Relaxed structures: amorphous Sn62Al25Ga8Zn5 oxide

A learned potential made each cell by melting and quenching, and DFT then relaxed it at 0 K.

A cell of the glass, with its volume free (Al9Ga3O64Sn22Zn2), relaxed in r2SCAN+rVV10:
100
Lattice="10.727 0 0 0 10.727 0 0 0 10.727" pbc="T T T"
Sn 2.548 3.334 0.179
O 9.469 6.939 0.161
Sn 0.153 8.419 0.621
Sn 8.111 2.733 0.847
O 4.41 9.969 0.827
Sn 2.542 10.447 0.9
O 6.819 4.455 1.025
O 9.759 3.774 1.084
Sn 7.766 7.904 1.084
O 4.323 4.225 1.249
O 9.328 1.121 1.265
O 4.072 7.17 1.285
O 0.55 10.344 1.306
O 2.547 1.722 1.426
Sn 10.036 5.505 1.776
O 1.615 4.064 1.933
Sn 2.728 5.815 1.906
O 0.828 6.795 1.908
O 9.328 8.854 1.925
O 8.197 6.301 2.21
O 6.56 8.626 2.449
Al 9.659 10.555 2.443
Al 5.775 3.869 2.472
Sn 4.568 8.836 2.475
O 7.267 2.727 2.753
O 2.585 9.221 2.772
Sn 2.678 2.849 3.216
O 4.689 2.637 3.267
O 8.117 0.004 3.492
O 5.236 10.38 3.647
O 3.248 5.118 3.693
O 5.993 5.23 3.7
O 9.736 5.271 3.823
O 10.665 10.382 3.854
O 2.886 0.951 4.097
Al 7.781 1.667 4.054
Al 6.848 9.514 4.087
Sn 7.781 6.097 4.155
O 4.829 7.633 4.267
Al 4.834 1.235 4.442
Sn 1.792 9.962 4.481
O 1.303 3.174 4.646
O 7.976 8.026 4.556
Al 4.515 5.863 4.679
O 9.282 2.308 4.809
Zn 9.707 8.845 4.77
O 0.8 8.149 4.952
O 6.522 1.298 5.195
Sn 10.323 4.083 5.276
O 4.185 2.242 5.797
O 6.136 9.587 5.841
Zn 2.222 2.035 5.949
O 8.112 5.094 5.882
O 3.337 6.653 5.997
Ga 4.704 8.376 6.045
O 1.024 0.379 6.058
O 5.069 5.047 6.241
O 3.004 9.336 6.219
O 9.053 10.018 6.219
Sn 9.863 1.154 6.435
O 0.511 5.463 6.5
Sn 1.477 7.258 6.582
Al 6.828 0.215 6.78
O 10.611 3.003 6.984
O 5.96 7.341 7.221
O 8.074 1.472 7.263
Sn 6.725 5.419 7.324
Al 3.733 5.544 7.42
O 2.837 3.989 7.477
Sn 4.413 2.373 7.744
O 2.708 1.35 7.762
O 8.982 7.335 7.805
O 0.71 8.685 7.818
Sn 1.857 10.344 7.884
O 5.777 0.959 8.059
O 6.172 3.496 8.131
Sn 9.324 9.242 8.104
O 10.491 0.379 8.226
Sn 0.975 4.196 8.218
O 2.376 6.488 8.251
O 7.365 9.793 8.274
Ga 6.099 8.528 8.736
Al 7.239 1.973 8.758
O 4.233 8.668 8.838
O 4.735 5.682 9.021
O 7.578 5.245 9.11
Ga 9.16 6.158 9.167
O 10.688 5.286 9.402
O 8.859 2.119 9.681
O 4.054 2.962 9.668
O 1.009 2.777 9.755
O 1.7 0.188 9.856
Sn 3.414 7.179 9.911
O 9.718 9.555 10.07
Sn 10.471 0.96 10.202
Sn 5.63 4.204 10.173
O 6.637 7.709 10.281
O 6.513 2.291 10.41
O 2.466 5.455 10.64
O 2 8.434 10.666

A cell of the glass, with its volume free (Al9Ga3O64Sn22Zn2), relaxed in r2SCAN+rVV10:
100
Lattice="10.5937 0 0 0 10.5937 0 0 0 10.5937" pbc="T T T"
O 1.349 2.165 0.07
O 9.67 4.029 0.142
Al 6.307 6.029 0.1
O 0.173 6.614 0.108
O 2.127 4.877 0.197
O 2.806 7.585 0.179
O 7.597 7.425 0.475
O 6.173 4.265 0.655
Al 3.618 5.968 0.721
Sn 0.855 8.393 0.779
O 6.461 1.6 0.884
Sn 3.38 9.892 0.885
Sn 10.106 2.165 1.062
O 5.178 6.682 1.412
Sn 2.623 3.02 1.47
Sn 10.525 5.298 1.669
O 3.253 1.053 1.919
O 4.945 9.26 1.89
O 3.6 4.684 2.003
Zn 6.359 10.556 1.992
O 0.62 3.439 2.226
O 8.169 9.908 2.245
O 0.187 0.682 2.281
Sn 6.734 3.161 2.269
Sn 8.398 7.836 2.342
O 2.133 9.064 2.251
O 8.552 2.215 2.445
O 8.839 5.905 2.442
O 10.379 8.308 2.479
Al 5.183 7.735 2.872
O 1.276 5.961 2.958
O 4.965 2.84 3.21
Sn 9.273 0.432 3.546
O 6.821 8.033 3.515
O 7.056 4.421 3.735
O 5.712 0.457 3.844
O 2.569 2.897 3.772
Al 1.165 9.168 3.779
Sn 3.821 1.154 3.878
O 4.444 6.445 3.929
Sn 3.896 4.515 3.973
Zn 0.688 3.005 4.244
O 4.633 8.806 4.552
O 2.178 10.507 4.646
O 10.215 9.516 4.7
Ga 0.889 6.183 4.755
O 1.794 7.867 4.828
O 10.036 1.762 4.949
O 7.987 0.242 5.098
Sn 6.401 9.583 5.099
O 0.113 4.525 5.2
Ga 6.694 4.114 5.448
Sn 3.611 7.438 5.542
O 2.703 5.483 5.588
O 4.842 4.066 5.725
O 3.756 1.454 5.847
O 10.13 6.834 5.966
O 7.554 8.229 6.055
O 6.901 2.426 6.24
O 7.712 5.329 6.393
Sn 8.776 1.641 6.478
Sn 9.568 8.695 6.494
Ga 9.604 5.019 6.559
Sn 2.344 10.498 6.709
O 4.941 6.519 6.956
O 5.896 10.346 6.979
O 3.438 8.78 7.12
Sn 5.245 1.693 7.155
Sn 3.781 4.88 7.351
O 9.206 3.29 7.5
Sn 7.037 6.843 7.533
O 0.752 9.279 7.466
O 9.086 10.584 7.567
O 1.065 1.254 7.89
O 2.115 3.931 8.091
O 2.493 6.476 8.137
O 3.546 0.812 8.16
O 4.913 3.437 8.243
O 8.697 7.855 8.245
O 9.952 5.357 8.398
O 5.975 8.125 8.668
Al 5.869 9.955 8.8
Sn 3.92 7.751 8.922
O 5.906 1.199 9.044
Sn 2.497 2.222 9.042
Sn 0.022 10.502 9.013
Al 8.632 4.202 9.154
Sn 1.114 5.49 9.216
O 7.307 5.564 9.162
O 7.479 2.907 9.501
O 4.616 5.945 9.728
Al 8.268 8.495 9.833
O 4.372 9.572 9.761
O 7.351 10 9.82
Al 7.544 1.186 10.003
Al 5.675 2.955 9.966
O 9.369 1.167 10.088
O 9.874 9.087 10.261
O 1.657 9.988 10.29
O 3.91 2.683 10.46

A cell of the glass, with its volume free (Al9Ga3O65Sn23Zn), relaxed in r2SCAN+rVV10:
101
Lattice="10.6878 0 0 0 10.6878 0 0 0 10.6878" pbc="T T T"
O 8.967 7.134 0.022
Sn 0.263 4.539 0.255
O 4.056 1.82 0.431
Al 4.976 6.256 0.712
Ga 2.482 8.527 0.796
O 7.935 9.407 0.793
O 3.276 6.853 0.88
Sn 0.191 1.369 0.975
O 7.289 1.598 0.971
Sn 9.816 8.663 1.045
O 8.915 4.538 1.12
O 3.446 10.077 1.142
O 4.535 4.503 1.35
Al 8.225 6.158 1.345
O 1.173 3.046 1.374
Ga 8.164 3.014 1.843
O 6.501 6.462 1.751
Al 6.999 10.616 1.762
O 1.079 5.424 1.859
O 1.345 0.423 2.276
O 9.57 1.961 2.34
O 5.801 9.515 2.406
Al 2.43 6.512 2.495
O 1.646 8.153 2.526
O 9.204 6.993 2.561
O 9.87 9.72 2.648
Sn 3.286 0.703 2.665
Sn 4.932 3.3 2.907
Al 1.591 3.889 2.978
O 5.179 1.245 3.083
O 3.022 2.7 3.119
O 6.947 3.468 3.126
O 4.11 6.899 3.233
O 7.736 0.451 3.374
Sn 5.838 7.831 3.373
O 2.444 5.257 3.806
Sn 0.806 9.597 3.757
Ga 9.394 1.149 4.008
O 0.446 3.335 4.174
O 7.526 8.371 4.319
O 2.677 10.25 4.271
O 5.115 4.291 4.624
Sn 8.97 7.091 4.578
Sn 6.396 0.157 4.744
O 8.545 5.088 4.807
O 10.603 0.239 4.947
O 5.094 9.405 4.934
O 0.054 7.99 4.951
Sn 3.874 5.902 5.119
O 8.664 2.458 5.164
O 5.735 6.816 5.204
Sn 6.981 3.648 5.314
Sn 10.098 4 5.621
O 2.857 7.677 5.615
O 5.925 1.841 5.675
Sn 3.468 9.699 6.077
O 7.28 9.972 6.362
O 0.452 5.624 6.477
O 3.452 1.051 6.578
O 3.217 4.826 6.636
O 8.395 7.098 6.62
Sn 1.108 7.577 6.646
Sn 6.544 8.063 6.656
Al 4.905 2.221 7.148
O 1.754 9.469 7.135
O 6.073 3.753 7.178
O 9.126 3.788 7.332
O 0.983 2.879 7.473
O 4.757 8.917 7.502
O 5.668 6.519 7.72
Zn 8.595 10.157 7.733
Al 2.345 1.772 7.755
O 10.356 0.326 7.874
Sn 1.73 4.85 7.964
O 10.412 8.175 8.087
O 2.275 6.822 8.249
Sn 9.814 2.219 8.292
O 3.595 2.93 8.285
O 5.213 1.008 8.481
O 8.065 1.276 8.548
Al 6.155 4.946 8.561
Sn 9.022 6.738 8.641
O 7.65 8.598 8.672
Sn 4.155 7.394 8.763
Sn 0.847 9.731 9.002
O 2.115 0.729 9.197
O 10.617 5.433 9.153
O 7.677 5.459 9.2
O 3.085 9.002 9.588
O 4.635 5.486 9.677
Sn 6.624 1.612 9.781
O 5.982 3.475 9.789
O 2.072 4.29 9.888
Sn 3.98 0.115 9.981
O 10.179 2.679 10.187
Sn 3.936 3.609 10.236
Al 6.815 8.858 10.219
O 5.476 7.734 10.353
O 5.958 10.433 10.491
O 0.828 8.364 10.616
O 10.307 10.524 10.552

A cell of the glass, with its volume free (Al9Ga3O64Sn22Zn2), relaxed in r2SCAN+rVV10:
100
Lattice="10.6536 0 0 0 10.6536 0 0 0 10.6536" pbc="T T T"
O 2.776 1.215 0.241
O 8.239 6.251 0.307
Ga 10.049 6.613 0.344
Al 8.138 4.446 0.375
O 4.748 9.9 0.402
O 6.368 4.681 0.506
O 9.399 0.836 0.58
O 3.671 3.87 0.634
O 2.418 7.812 0.617
O 5.417 2.174 0.728
O 0.831 3.264 0.81
Sn 2.678 9.802 0.854
Sn 6.146 0.422 1.273
Sn 3.054 5.856 1.305
Sn 9.584 9.653 1.345
O 7.568 9.669 1.502
Ga 5.283 3.818 1.747
Sn 2.49 2.575 1.831
O 9.016 3.936 1.791
O 6.314 7.206 1.898
Zn 10.201 1.964 1.951
O 0.767 9.759 1.953
O 0.044 6.386 2.057
Zn 0.243 4.484 2.319
O 2.177 4.622 2.715
O 4.556 5.513 2.729
Al 7.307 8.417 2.677
O 3.239 9.904 2.724
O 1.271 1.483 2.88
O 9.061 8.374 2.96
O 4.054 2.787 3.096
O 6.473 3.529 3.096
O 6.086 0.572 3.236
O 9.136 2 3.538
Al 5.984 6.452 3.602
Sn 8.313 3.88 3.784
Sn 1.569 10.093 3.815
O 7.851 5.917 3.857
Sn 9.958 6.849 3.945
O 6.315 8.247 4.078
O 10.218 4.687 4.311
O 1.137 8.048 4.316
Sn 5.665 2.134 4.435
Sn 3.464 4.4 4.509
O 0.194 0.253 5.08
O 5.041 6.034 5.094
O 2.762 0.312 5.241
O 2.021 3.047 5.215
O 7.49 2.712 5.277
O 1.938 5.506 5.299
O 8.13 10.17 5.363
Sn 9.008 1.281 5.472
O 4.77 3.447 5.61
Sn 6.293 9.521 5.63
Al 0.658 4.062 5.723
Al 1.378 1.466 5.82
O 5.489 0.772 5.964
O 10.233 6.831 5.982
O 4.463 8.741 6.146
O 10.477 2.483 6.157
Sn 1.63 7.236 6.192
O 6.981 7.841 6.752
Sn 5.326 6.733 6.92
O 1.509 9.073 6.981
O 8.17 4.691 7.103
Sn 3.299 10.154 7.056
O 3.371 6.522 7.435
O 1.895 0.903 7.478
O 7.894 1.651 7.527
O 0.556 4.665 7.46
Al 6.137 1.203 7.623
Sn 9.581 5.856 7.69
O 6.449 10.033 7.782
Al 7.711 8.779 8.193
O 5.69 2.884 8.305
Al 7.033 4.052 8.264
O 9.102 7.663 8.301
O 1.001 7.15 8.425
O 6.134 5.671 8.52
O 9.122 10.106 8.544
O 4.517 0.69 8.564
Sn 0.094 8.947 8.643
O 3.832 8.921 8.781
O 2.528 2.947 8.938
O 10.599 2.147 9.163
Ga 1.554 1.209 9.253
Sn 2.861 7.184 9.296
Sn 8.678 1.359 9.354
Al 5.411 9.797 9.355
Sn 0.892 3.994 9.457
O 8.036 3.346 9.649
O 6.578 8.357 9.571
Sn 4.301 2.468 9.716
O 9.969 5.206 9.728
O 1.393 10.053 9.775
O 6.842 0.503 9.978
O 1.871 5.589 10.299
O 4.349 6.431 10.46
Sn 6.312 6.649 10.575
O 10.107 8.382 10.577

A cell of the glass, with its volume free (Al9Ga3O64Sn22Zn2), relaxed in r2SCAN+rVV10:
100
Lattice="10.5888 0 0 0 10.5888 0 0 0 10.5888" pbc="T T T"
Al 9.44 3.468 0.041
Sn 7.211 9.046 0.228
O 5.007 2.526 0.319
O 5.075 6.163 0.33
Al 5.34 4.302 0.42
O 7.871 7.121 0.429
Al 0.673 1.418 0.49
O 7.88 2.571 0.455
Sn 2.933 6.258 0.462
O 3.429 4.292 0.716
O 0.415 3.135 0.972
O 8.088 10.571 1.156
O 8.894 4.672 1.254
O 1.125 5.873 1.25
O 2.652 8.272 1.271
O 0.635 0.438 1.934
Sn 9.263 6.568 1.875
O 6.046 8.424 1.853
Sn 4.421 1.735 1.989
O 6.071 4.541 2.018
O 9.963 8.384 2.16
O 4.404 10.425 2.226
Sn 7.625 3.254 2.315
Sn 1.069 4.248 2.479
Sn 5.743 6.53 2.487
O 2.648 2.343 2.648
Sn 9.38 10.241 2.625
O 3.665 6.297 2.654
O 8.862 1.708 2.894
O 6.035 2.166 3.173
O 7.673 6.473 3.176
O 10.223 5.506 3.333
Sn 2.775 8.103 3.277
Ga 5.73 9.618 3.29
Ga 1.569 1.031 3.6
O 7.691 9.615 3.742
O 0.505 2.835 3.964
O 4.653 8.193 4.134
O 1.865 4.966 4.2
O 2.295 9.848 4.157
O 8.061 3.762 4.271
O 10.424 0.099 4.396
Zn 3.765 5.108 4.585
O 5.619 5.714 4.621
O 1.141 7.705 4.558
Sn 9.375 2.156 4.766
Al 0.488 6.061 4.824
O 5.424 0.028 4.87
Ga 6.31 1.616 4.946
Sn 7.69 5.651 5.05
O 2.075 1.358 5.415
Al 0.753 9.374 5.356
O 7.969 1.062 5.566
O 3.485 3.622 5.725
O 9.505 6.239 5.681
O 7.094 7.582 5.723
Sn 7.835 9.506 5.743
Zn 3.651 10.196 5.656
Sn 1.529 3.27 5.839
O 3.25 6.552 6.077
Sn 5.153 7.243 6.131
O 5.803 2.684 6.328
O 9.724 9.052 6.301
O 10.159 2.875 6.479
O 0.955 5.202 6.589
Al 4.099 2.534 6.929
O 7.889 4.628 6.879
O 1.685 9.44 6.908
O 4.421 8.85 6.982
O 4.037 0.792 7.29
O 6.996 10.01 7.378
Sn 9.639 5.613 7.645
O 5.522 5.983 7.672
O 0.057 0.672 7.79
O 2.251 2.567 7.758
Sn 2.225 6.555 7.762
Sn 6.664 3.484 7.98
Sn 2.086 0.455 8.177
Al 9.753 2.201 8.159
O 0.356 7.22 8.165
Sn 10.197 9.203 8.306
O 7.964 2.016 8.423
O 8.385 6.907 8.42
Sn 5.324 10.007 8.401
O 4.654 3.282 8.451
O 9.829 3.981 8.92
O 2.316 5.115 9.155
Sn 6.635 6.495 9.269
O 2.888 7.526 9.427
O 3.58 10.162 9.439
O 5.896 8.32 9.474
O 8.727 9.756 9.49
Sn 2.987 3.291 9.594
O 6.66 4.516 9.724
O 1.052 9.748 9.683
O 6.37 0.235 9.959
O 9.865 1.663 9.998
Al 8.037 0.996 10.073
O 2.134 1.589 10.123
Al 2.551 9.042 10.276

A cell of the glass, with its volume free (Al9Ga3O66Sn23Zn2), relaxed in r2SCAN+rVV10:
103
Lattice="10.7745 0 0 0 10.7745 0 0 0 10.7745" pbc="T T T"
O 6.607 6.352 0.343
O 7.968 2.895 0.375
O 9.281 5.613 0.534
O 1.579 5.78 0.544
Al 3.789 3.635 0.601
O 0.242 2.212 0.796
O 3.608 7.718 0.756
Sn 6.538 1.514 1.012
Al 4.3 9.63 1.101
O 8.562 8.473 1.2
O 0.231 9.952 1.316
O 4.187 5.168 1.421
O 5.834 8.763 1.417
O 4.872 0.511 1.501
O 8.45 0.847 1.844
O 3.037 2.721 1.884
Sn 5.343 6.776 1.883
Sn 9.241 2.779 1.999
Sn 2.474 6.487 2.11
Al 1.366 2.234 2.162
Sn 8.623 6.317 2.227
O 3.32 9.6 2.532
O 8.025 4.324 2.588
O 1.189 7.904 2.717
Sn 9.084 9.856 2.667
O 5.858 2.418 2.818
Al 1.528 9.766 2.848
O 1.894 0.781 2.961
O 0.156 3.217 3.002
O 6.86 6.647 3.131
Sn 3.957 1.327 3.205
O 10.28 5.881 3.241
O 3.984 7.23 3.329
O 2.097 5.012 3.398
O 9.015 7.961 3.642
O 10.742 9.875 3.865
Al 0.489 4.683 4.029
O 8.561 2.281 4.061
O 7.537 10.056 4.05
Sn 6.897 3.637 4.183
Al 3.939 8.967 4.208
Sn 0.086 7.616 4.39
Zn 7.164 8.097 4.475
O 4.758 10.73 4.456
Zn 3.344 4.324 4.59
O 5.238 4.705 4.726
O 2.213 9.241 4.711
O 3.137 2.396 4.828
O 5.35 8.37 5.234
Sn 6.592 0.445 5.387
O 0.394 3.587 5.448
O 8.005 4.837 5.374
O 0.685 6.021 5.434
O 0.374 1.059 5.574
O 6.264 2.36 5.644
Al 0.974 10.138 5.648
Sn 9.569 2.223 5.749
Ga 1.96 1.953 6.193
O 10.756 8.7 6.176
O 8.476 0.702 6.493
Ga 5.009 4.716 6.54
O 7.833 7.782 6.488
O 3.182 4.734 6.678
O 2.154 0.146 6.815
Ga 7.877 5.814 6.861
Sn 0.257 4.829 7.046
O 5.933 6.219 7.232
Sn 5.864 8.378 7.171
O 6.362 10.334 7.215
O 9.397 3.512 7.282
O 9.618 6.228 7.562
O 1.513 3.022 7.74
Sn 9.569 8.239 7.741
O 3.92 8.731 7.672
O 4.162 1.386 8.199
O 5.095 3.994 8.303
O 10.096 10.101 8.434
Sn 8.119 0.275 8.483
Al 2.843 4.559 8.464
O 1.369 5.67 8.488
Sn 3.137 10.547 8.479
O 7.056 2.057 8.622
O 7.656 5.033 8.726
O 7.929 8.923 8.803
Al 5.344 2.362 8.911
O 1.858 8.838 9.136
O 9.633 1.598 9.233
Sn 8.568 3.314 9.219
Sn 5.89 5.693 9.338
O 3.863 5.903 9.273
O 5.743 7.813 9.263
Sn 3.554 7.859 9.52
Sn 0.839 2.397 9.636
O 10.43 4.078 9.571
O 1.627 0.567 9.728
O 10.297 7.826 9.674
O 2.655 3.524 9.977
Sn 0.366 9.714 10.138
O 4.091 9.813 10.135
Sn 0.064 5.968 10.165
O 7.07 0.003 10.364
Sn 7.099 8.708 10.634
O 5.234 2.775 10.669
